Relaxed surfaces of Mo (Im-3m)

Miller indices refer to the conventional cell with roughly a = 3.1 Å. A slab's termination, or an adsorbate's site, needn't be the most stable one. Unless it was free, the lattice is the bulk crystal's, which may come from another functional.

A (110) slab with H2O added as an adsorbate (H2Mo24O), relaxed in r2SCAN with the first 12 atoms held:
27
Lattice="3.6384 5.1454 0 -6.3671 2.5727 0 0 0 21.2641" pbc="T T F"
Mo 0 0 6.128
Mo -3.638 2.573 6.128
Mo -0.91 2.573 6.128
Mo 1.819 2.573 6.128
Mo -1.819 5.145 6.128
Mo 0.91 5.145 6.128
Mo -1.819 1.286 8.259
Mo 0.91 1.286 8.259
Mo -2.729 3.859 8.259
Mo 0 3.859 8.259
Mo 2.729 3.859 8.259
Mo -0.91 6.432 8.259
Mo -3.655 2.585 10.504
Mo -0.893 2.56 10.509
Mo 1.816 2.579 10.507
Mo -1.82 5.145 10.497
Mo 0.913 5.144 10.504
Mo -2.729 7.715 10.506
Mo -1.828 1.283 12.624
Mo -2.718 3.868 12.604
Mo 0.006 3.869 12.633
Mo -3.634 6.43 12.639
Mo -0.915 6.42 12.614
Mo 0.901 1.292 12.76
O -5.427 3.848 15.067
H -5.394 2.906 15.292
H -4.554 4.212 15.28

A (110) slab with H2O added as an adsorbate (H2Mo24O), relaxed in r2SCAN with the first 12 atoms held:
27
Lattice="3.6384 5.1454 0 -6.3671 2.5727 0 0 0 21.2641" pbc="T T F"
Mo 0 0 6.128
Mo -3.638 2.573 6.128
Mo -0.91 2.573 6.128
Mo 1.819 2.573 6.128
Mo -1.819 5.145 6.128
Mo 0.91 5.145 6.128
Mo -1.819 1.286 8.259
Mo 0.91 1.286 8.259
Mo -2.729 3.859 8.259
Mo 0 3.859 8.259
Mo 2.729 3.859 8.259
Mo -0.91 6.432 8.259
Mo -3.638 2.58 10.516
Mo -0.909 2.573 10.504
Mo -4.547 5.138 10.517
Mo -1.816 5.147 10.503
Mo 0.909 5.146 10.485
Mo 3.635 5.144 10.503
Mo -1.813 1.286 12.648
Mo -0.009 3.862 12.648
Mo 2.732 3.908 12.602
Mo -0.914 6.384 12.605
Mo 0.892 1.332 12.691
Mo -2.711 3.812 12.695
O -4.079 3.863 14.668
H -4.011 3.072 15.226
H -4.128 4.666 15.21

A (110) slab with NH3 added as an adsorbate (H3Mo24N), relaxed in r2SCAN with the first 12 atoms held:
28
Lattice="3.6384 5.1454 0 -6.3671 2.5727 0 0 0 21.2641" pbc="T T F"
Mo 0 0 6.128
Mo -3.638 2.573 6.128
Mo -0.91 2.573 6.128
Mo 1.819 2.573 6.128
Mo -1.819 5.145 6.128
Mo 0.91 5.145 6.128
Mo -1.819 1.286 8.259
Mo 0.91 1.286 8.259
Mo -2.729 3.859 8.259
Mo 0 3.859 8.259
Mo 2.729 3.859 8.259
Mo -0.91 6.432 8.259
Mo -3.657 2.586 10.508
Mo -0.891 2.558 10.507
Mo 1.819 2.58 10.504
Mo -1.82 5.144 10.497
Mo 0.911 5.146 10.497
Mo -2.728 7.71 10.504
Mo -1.828 1.28 12.616
Mo -2.717 3.863 12.616
Mo 0.002 3.872 12.627
Mo -3.636 6.43 12.636
Mo -0.911 6.418 12.627
Mo -5.456 3.858 12.791
N 0.899 1.297 15.087
H 0.109 1.845 15.414
H -4.614 4.287 15.441
H -5.552 2.927 15.452
